Relaxed point defects in GaYF6 (R-3)

Each is one defect in a periodic cell, named by the atoms that it adds and removes. Nearby atoms may have rearranged, and its site needn't be the most stable one. Unless it was free, the lattice is the bulk crystal's, which may come from another functional.

One interstitial H atom (F48Ga8HY8, charge +1), relaxed in r2SCAN+rVV10:
65
Lattice="-5.1416 -8.9055 0 -10.2832 0 0 -5.1416 -2.9685 -9.5344" pbc="T T T"
H -9.004 -9.668 -9.498
Ga -12.88 -7.425 -9.528
Ga -10.268 -2.979 -9.526
Ga -7.674 -7.393 -9.429
F -9.524 -10.251 -8.689
F -14.677 -10.536 -8.416
F -17.143 -8.695 -8.358
F -12.049 -8.742 -8.43
F -14.397 -7.481 -8.401
F -12.131 -6.089 -8.408
F -6.959 -5.993 -8.434
F -9.437 -4.291 -8.442
F -14.554 -4.099 -8.435
F -11.806 -3.014 -8.426
F -6.591 -2.952 -8.379
F -9.218 -7.535 -8.346
Y -15.368 -8.94 -7.101
Y -12.827 -4.454 -7.139
Y -7.699 -4.403 -7.13
Y -10.407 -8.816 -7.018
F -11.347 -10.409 -5.896
F -16.478 -10.327 -5.855
F -8.595 -9.116 -5.888
F -16.107 -7.311 -5.858
F -13.876 -5.863 -5.858
F -8.79 -5.884 -5.935
F -5.961 -4.647 -5.857
F -13.585 -2.835 -5.895
F -8.513 -2.831 -5.877
F -13.61 -9.082 -5.809
F -11.133 -7.197 -5.836
F -11.08 -4.547 -5.842
Ga -15.412 -5.946 -4.754
Ga -10.279 -5.867 -4.773
Ga -2.596 -1.489 -4.765
Ga -7.727 -1.554 -4.742
F -12.046 -9.127 -3.659
F -7.047 -9.017 -3.673
F -9.546 -7.249 -3.708
F -6.67 -6.019 -3.662
F -9.468 -4.594 -3.655
F -6.922 -2.873 -3.677
F -4.136 -1.559 -3.667
F -14.549 -7.228 -3.644
F -11.793 -5.89 -3.609
F -4.419 -4.605 -3.619
F -12.055 -2.781 -3.649
F -9.23 -1.564 -3.597
Y -12.743 -7.483 -2.489
Y -7.789 -7.401 -2.417
Y -10.309 -3.044 -2.39
Y -5.175 -2.973 -2.385
F -13.934 -8.774 -1.164
F -8.746 -8.865 -1.113
F -11.088 -7.603 -1.101
F -6.02 -7.638 -1.144
F -8.477 -5.798 -1.107
F -11.411 -4.491 -1.136
F -6.208 -4.41 -1.1
F -3.448 -3.333 -1.094
F -8.578 -3.14 -1.067
F -11.046 -1.439 -1.105
F -5.871 -1.354 -1.102
F -13.612 -6.081 -0.815
Ga -10.342 -0.049 -0.099

One interstitial H atom (F48Ga8HY8, charge -1), loosely relaxed in r2SCAN+rVV10:
65
Lattice="-5.1416 -8.9055 0 -10.2832 0 0 -5.1416 -2.9685 -9.5344" pbc="T T T"
Ga -7.79 -7.445 -9.377
H -6.647 -3.535 -9.106
F -9.545 -10.753 -8.491
F -14.65 -10.458 -8.459
F -12.056 -8.685 -8.496
F -14.354 -7.468 -8.455
F -12.122 -6.014 -8.526
F -14.618 -4.459 -8.535
F -17.052 -8.712 -8.405
F -9.374 -4.153 -8.449
F -11.758 -2.989 -8.445
F -9.282 -7.8 -8.305
F -7.097 -6.063 -8.311
F -11.898 -11.056 -7.355
Y -12.88 -4.422 -7.254
Y -7.575 -4.199 -7.216
Y -10.479 -9.32 -7.126
Y -15.314 -8.886 -7.116
F -16.446 -10.35 -5.973
F -8.592 -9.217 -5.951
F -10.938 -7.442 -6.014
F -8.722 -5.734 -6.041
F -13.522 -9.18 -5.862
F -16.072 -7.27 -5.887
F -13.844 -5.877 -5.924
F -11.176 -4.755 -5.944
F -5.857 -4.574 -5.907
F -13.593 -2.877 -5.893
F -8.466 -2.94 -5.652
F -11.088 -10.273 -5.221
Ga -10.234 -6.07 -4.956
Ga -17.96 -10.398 -4.826
Ga -15.364 -5.889 -4.804
Ga -7.713 -1.556 -4.611
F -9.33 -7.332 -3.861
F -6.931 -8.981 -3.818
F -11.981 -2.85 -3.803
F -14.579 -7.199 -3.692
F -11.735 -6.2 -3.742
F -6.625 -5.928 -3.717
F -9.565 -4.758 -3.745
F -4.36 -4.544 -3.674
F -9.342 -1.585 -3.683
F -7.009 -2.9 -3.452
F -3.912 -1.548 -3.527
F -12.284 -9.115 -3.409
Y -7.648 -7.406 -2.484
Y -10.275 -3.163 -2.486
Y -5.112 -2.941 -2.386
Y -12.902 -7.391 -2.314
F -10.94 -1.389 -1.542
F -8.716 -8.761 -1.157
F -5.914 -7.584 -1.199
F -8.417 -5.791 -1.199
F -6.158 -4.403 -1.161
F -13.922 -8.897 -1.117
F -11.081 -7.555 -1.118
F -13.586 -5.794 -1.054
F -11.441 -4.328 -1.062
F -8.555 -3.167 -1.15
F -5.799 -1.318 -1.11
F -3.527 -3.185 -0.929
Ga -7.692 -4.435 -0.062
Ga -10.403 -0.177 -0.118
Ga -10.234 -8.844 -0.031

One interstitial H atom (F48Ga8HY8, atomic moments summing to 0.8 μB), loosely relaxed in r2SCAN+rVV10:
65
Lattice="-5.1416 -8.9055 0 -10.2832 0 0 -5.1416 -2.9685 -9.5344" pbc="T T T"
Ga -17.918 -7.341 -9.503
Ga -10.333 -2.999 -9.519
Ga -5.246 -3.04 -9.495
H -18.999 -9.618 -9.273
F -6.954 -5.961 -8.466
F -14.756 -10.544 -8.423
F -8.984 -10.005 -8.377
F -11.969 -8.756 -8.446
F -17.056 -8.599 -8.408
F -14.343 -7.522 -8.427
F -9.165 -7.411 -8.362
F -12.101 -6.126 -8.408
F -14.698 -4.575 -8.373
F -9.541 -4.311 -8.413
F -11.884 -3.052 -8.437
F -6.963 -3.002 -8.418
Y -12.924 -4.507 -7.183
Y -15.352 -8.919 -7.112
Y -7.78 -4.47 -7.116
Y -10.322 -8.745 -7.038
F -11.284 -10.357 -5.923
F -16.454 -10.323 -5.879
F -13.57 -9.048 -5.87
F -16.144 -7.304 -5.888
F -8.881 -5.92 -5.894
F -13.58 -2.834 -5.914
F -8.49 -2.809 -5.884
F -8.563 -9.066 -5.81
F -11.156 -7.233 -5.785
F -13.896 -5.88 -5.797
F -11.175 -4.602 -5.838
F -6.005 -4.642 -5.846
Ga -12.846 -1.51 -4.783
Ga -7.679 -1.511 -4.799
Ga -10.359 -5.872 -4.71
Ga -5.186 -5.95 -4.748
F -12.023 -9.092 -3.696
F -6.994 -9.059 -3.674
F -14.63 -7.254 -3.66
F -6.755 -6.033 -3.707
F -9.566 -4.53 -3.661
F -12.009 -2.799 -3.684
F -6.906 -2.835 -3.707
F -4.089 -1.575 -3.658
F -9.203 -1.499 -3.682
F -9.544 -7.209 -3.647
F -11.855 -5.936 -3.553
F -4.473 -4.612 -3.611
Y -12.859 -7.542 -2.445
Y -7.753 -7.471 -2.39
Y -5.181 -2.954 -2.389
Y -10.257 -2.896 -2.381
F -13.884 -8.989 -1.273
F -5.969 -7.539 -1.227
F -11.347 -4.386 -1.178
F -8.836 -8.891 -1.139
F -11.157 -7.627 -1.088
F -8.434 -5.836 -1.107
F -6.151 -4.418 -1.106
F -3.422 -3.265 -1.147
F -8.508 -3.185 -1.118
F -11.16 -1.375 -1.146
F -5.923 -1.381 -1.101
F -13.53 -6.002 -0.867
Ga -7.69 -4.49 -0.016
